Relaxed structures from a DFT study of these cases:
- an inhibitor layer of ethanol (bound by EtOH + OH* → C2H5O* + H2O) on amorphous TiO2 with 4.1 OH per nm²
- a full inhibitor layer of ethanol (bound by EtOH + OH* → C2H5O* + H2O) on amorphous TiO2 with 4.1 OH per nm²

They can include metastable forms and reference structures, such as a clean host or a free molecule. Learned potentials proposed many of the starting structures, and made any amorphous part.

A slab (C10H26O75Ti36), relaxed in r2SCAN+rVV10 with the first 47 atoms held:
147
Lattice="13 0 0 -6.5 11.2583 0 0 0 30" pbc="T T F"
O 7.145 3.862 6
O -3.152 5.491 6.403
O 4.19 3.112 6.476
O 3.922 0.177 6.751
Ti 8.773 4.061 6.781
O -2.293 8.465 6.923
O 9.6 2.466 7.042
Ti 5.65 3.967 7.07
Ti -2.344 6.75 7.475
Ti 3.905 1.723 7.724
O 5.365 5.664 7.66
Ti -2.189 10.043 7.885
O -0.652 6.258 7.987
Ti 9.406 1.253 8.396
O 8.118 4.448 8.43
O 4.618 8.38 8.356
O 4.009 11.092 8.418
O 5.609 2.754 8.466
O 7.615 0.843 8.588
O 2.293 1.978 8.579
O -0.467 9.516 8.633
O -3.709 9.711 8.83
Ti 5.281 6.845 9.042
O 4.681 0.531 9.054
O -3.212 6.684 9.059
O 7.301 7.459 9.077
O 1.489 4.777 9.332
O 6.505 10.214 9.357
Ti 4.756 9.804 9.48
Ti 6.247 1.338 9.596
Ti 8.244 5.801 9.605
Ti 0.101 5.889 9.558
Ti -5.105 9.102 9.731
O 9.809 2.031 9.945
O 3.756 6.204 9.909
Ti 1.299 1.832 10.098
Ti 0.307 9.35 10.187
O 2.165 9.78 10.227
O -0.526 1.768 10.281
O 6.402 5.481 10.282
O 0.693 7.411 10.531
Ti 2.87 4.807 10.566
O -1.097 5.112 10.661
O 4.293 3.589 10.766
O 5.373 8.192 10.752
O -0.17 11.157 10.923
O 1.778 0.325 10.963
O 6.787 2.583 11.069
O 8.908 5.025 11.147
Ti 10.99 1.406 11.192
O 1.799 3.08 11.327
O -1.366 8.968 11.306
O 4.4 10.718 11.264
O -4.41 8.728 11.433
Ti 5.799 4.271 11.452
Ti -2.446 4.922 11.822
Ti 2.686 10.07 11.955
O 1.988 5.447 12.128
O 8.807 0.704 12.171
O 10.694 3.044 12.151
Ti -2.85 8.586 12.294
O 4.694 5.626 12.395
Ti 1.47 7.264 12.374
Ti 5.057 7.543 12.372
O 3.144 8.163 12.421
O 0.945 9.401 12.422
O -2.471 6.753 12.508
Ti 7.502 1.829 12.641
Ti -0.725 10.431 12.641
Ti 2.196 0.143 12.726
O -2.682 10.57 12.748
O 6.82 7.006 12.978
O 11.931 1.198 13.074
Ti 1.873 3.499 13.191
O 6.335 3.934 13.321
O 6.279 0.768 13.45
O 2.262 1.72 13.529
O 5.509 9.001 13.489
O -5.525 10.376 13.608
O -2.214 4.742 13.792
O 0.518 7.037 13.802
Ti -1.45 2.971 13.879
O 0.268 3.578 13.983
Ti 7.352 8.378 13.968
Ti 5.489 10.842 13.965
O 8.381 2.614 14.112
O -3.71 8.191 14.062
O -1.048 9.252 14.088
O 3.57 10.547 14.1
Ti 4.765 5.007 14.224
O 3.229 4.096 14.273
Ti -2.946 6.418 14.353
O 4.408 6.723 14.766
H 7.192 0.363 14.863
O 8.535 5.647 14.933
Ti 7.471 4.167 14.996
Ti -0.13 8.257 15.239
O 10.783 2.431 15.412
O 7.903 0.35 15.533
O 1.569 8.863 15.524
O -1.591 6.731 15.605
O 5.997 11.25 15.61
O 5.902 4.659 15.682
O 6.844 8.086 15.68
Ti 2.829 10.114 15.718
Ti 9.049 1.901 15.796
H 1.548 1.746 15.866
H 0.496 5.079 15.929
H -5.142 10.543 16.085
Ti 5.144 7.642 16.191
H -2.547 9.943 16.292
O 8.182 3.257 16.516
O 4.148 9.126 16.503
C -5.915 11.191 16.512
H -1.92 4.967 16.634
C -1.333 5.885 16.746
C 1.143 1.315 16.781
C 0.145 5.574 16.835
O -0.847 8.92 16.794
O 9.696 0.418 16.981
H 0.736 6.482 17.005
H -2.815 8.406 17.114
C -2.168 9.297 17.097
H 0.375 1.985 17.17
H 6.728 10.709 17.429
H 1.95 1.248 17.514
H 7.864 6.237 17.505
H -1.682 6.421 17.633
H 11.466 1.208 17.652
H 0.333 4.92 17.689
O 5.223 6.743 17.724
C 10.658 0.574 18.024
H 5.876 4.848 18.111
H 4.568 10.844 18.244
C -2.229 10.01 18.432
H -1.631 10.922 18.407
C 5.995 5.859 18.512
C 7.458 6.256 18.518
H -3.262 10.277 18.669
H 7.585 7.262 18.923
H 9.587 2.169 19.011
H 8.029 5.556 19.133
C 10.002 1.185 19.243
H -1.85 9.368 19.229
H 5.582 5.882 19.526
H 9.193 0.55 19.607
H 10.735 1.304 20.043
